Relaxed surfaces of NaMg6O12Sn2Rb3 (C2/m)

Miller indices refer to the conventional cell with roughly a = 5.5 Å, b = 9.4 Å, c = 11.3 Å, beta = 99.2°. A slab's termination, or an adsorbate's site, needn't be the most stable one. Unless it was free, the lattice is the bulk crystal's, which may come from another functional.

A (001) slab (12 Mg, 2 Na, 24 O, 6 Rb and 4 Sn atoms), relaxed in r2SCAN:
48
Lattice="5.4195 0 0 -0.135 9.4635 0 0 0 27.2225" pbc="T T F"
Rb 4.539 1.607 8.205
Rb 1.119 4.758 8.246
Rb 4.221 7.692 8.21
O 2.72 1.647 10.021
O 5.356 3.202 10.05
O -0.065 6.328 10.061
O 2.569 7.888 10.059
O 5.263 9.442 10.109
O 2.64 4.748 10.227
Mg 0.917 1.612 11.007
Mg 3.573 0.033 11.061
Sn 3.568 3.183 11.086
Mg 3.521 6.336 11.088
Sn 0.802 7.902 11.066
Mg 0.823 4.756 11.199
O 4.401 1.715 12.329
O 1.756 3.018 12.349
O 4.421 7.756 12.341
O 1.782 9.399 12.329
O 4.563 4.655 12.373
O 1.628 6.462 12.364
Na 0 0 13.611
Mg 2.657 1.562 13.606
Mg -0.021 3.137 13.602
Na 2.642 4.732 13.611
Mg 5.306 6.327 13.62
Mg 2.628 7.902 13.616
O 0.721 4.808 14.849
O 3.503 0.064 14.893
O 0.863 1.707 14.882
O 3.657 3.002 14.858
O 3.528 6.445 14.873
O 0.884 7.748 14.894
Mg 4.461 4.708 16.024
Mg 1.764 3.128 16.134
Sn 1.716 6.281 16.136
Sn 4.482 1.561 16.157
Mg 4.368 7.851 16.216
Mg 1.711 9.431 16.161
O 2.644 4.715 16.995
O 0.021 0.022 17.114
O 2.716 1.575 17.163
O 5.35 3.136 17.161
O -0.072 6.261 17.172
O 2.564 7.816 17.201
Rb 1.064 1.772 19.012
Rb 4.165 4.705 18.976
Rb 0.746 7.856 19.017

A (001) slab (24 Mg, 4 Na, 48 O, 12 Rb and 8 Sn atoms), relaxed in r2SCAN with the first 54 atoms held:
96
Lattice="5.4195 0 0 -0.135 9.4635 0 0 0 38.5449" pbc="T T F"
Na 0 0 13.611
Mg 2.656 1.559 13.611
Mg -0.014 3.173 13.611
Na 2.642 4.732 13.611
Mg 5.298 6.291 13.611
Mg 2.629 7.905 13.611
O 3.498 0.068 14.868
O 0.877 1.711 14.868
O 3.653 3.01 14.874
O 0.721 4.8 14.868
O 3.52 6.443 14.868
O 0.875 7.742 14.874
Sn 4.508 1.554 16.113
Sn 1.73 6.285 16.113
Mg 1.778 3.104 16.153
Mg 4.485 4.692 16.153
Mg 4.421 7.836 16.153
Mg 1.708 9.424 16.153
O 2.647 4.725 17.071
O -0.131 9.456 17.071
O 2.733 1.546 17.167
O -0.04 3.099 17.167
O -0.044 6.278 17.167
O 2.602 7.831 17.167
Rb 0.906 1.557 19.272
Rb 3.583 3.129 19.272
Rb 0.841 4.7 19.272
Rb 3.548 6.289 19.272
Rb 0.806 7.86 19.272
Rb 3.483 9.432 19.272
O 1.787 3.158 21.377
O 4.433 4.711 21.377
O 4.429 7.89 21.377
O 1.656 9.443 21.377
O 4.52 1.533 21.474
O 1.743 6.265 21.474
Mg 2.682 1.565 22.392
Mg -0.032 3.154 22.392
Sn 2.659 4.704 22.432
Mg 5.324 6.297 22.392
Mg 2.611 7.885 22.392
Sn -0.118 9.435 22.432
O 1.026 1.457 23.677
O 3.514 3.247 23.671
O 0.869 4.546 23.677
O 3.668 6.189 23.677
O 0.736 7.979 23.671
O 3.512 9.278 23.677
Na 4.524 1.526 24.934
Mg 1.76 3.084 24.934
Mg 4.51 4.699 24.934
Na 1.747 6.257 24.934
Mg 4.403 7.816 24.934
Mg 1.733 9.43 24.934
Rb 4.546 1.606 8.208
Rb 1.123 4.754 8.244
Rb 4.217 7.691 8.209
O 2.718 1.65 10.023
O 5.356 3.203 10.053
O -0.068 6.326 10.058
O 2.564 7.888 10.059
O 5.259 9.442 10.113
O 2.644 4.747 10.225
Mg 0.915 1.613 11.014
Mg 3.568 0.033 11.058
Sn 3.569 3.182 11.089
Mg 3.518 6.336 11.085
Sn 0.797 7.9 11.067
Mg 0.826 4.756 11.192
O 4.401 1.724 12.336
O 4.418 7.75 12.34
O 1.778 9.399 12.325
O 1.758 3.025 12.35
O 4.569 4.662 12.376
O 1.627 6.455 12.361
O 2.612 1.59 26.22
O -0.029 3.239 26.204
O 2.762 4.534 26.184
O 5.24 6.328 26.169
O 2.631 7.965 26.194
O -0.012 9.265 26.209
Mg 3.563 6.233 27.353
Mg 0.956 1.492 27.487
Sn 3.592 3.089 27.478
Mg 0.872 4.653 27.46
Sn 0.82 7.807 27.456
Mg 3.474 9.376 27.53
O 1.745 6.242 28.319
O 4.55 1.547 28.432
O 1.825 3.102 28.486
O 4.457 4.663 28.487
O 4.452 7.786 28.492
O 1.671 9.34 28.522
Rb 0.172 3.298 30.336
Rb 3.266 6.235 30.301
Rb 5.263 9.383 30.337
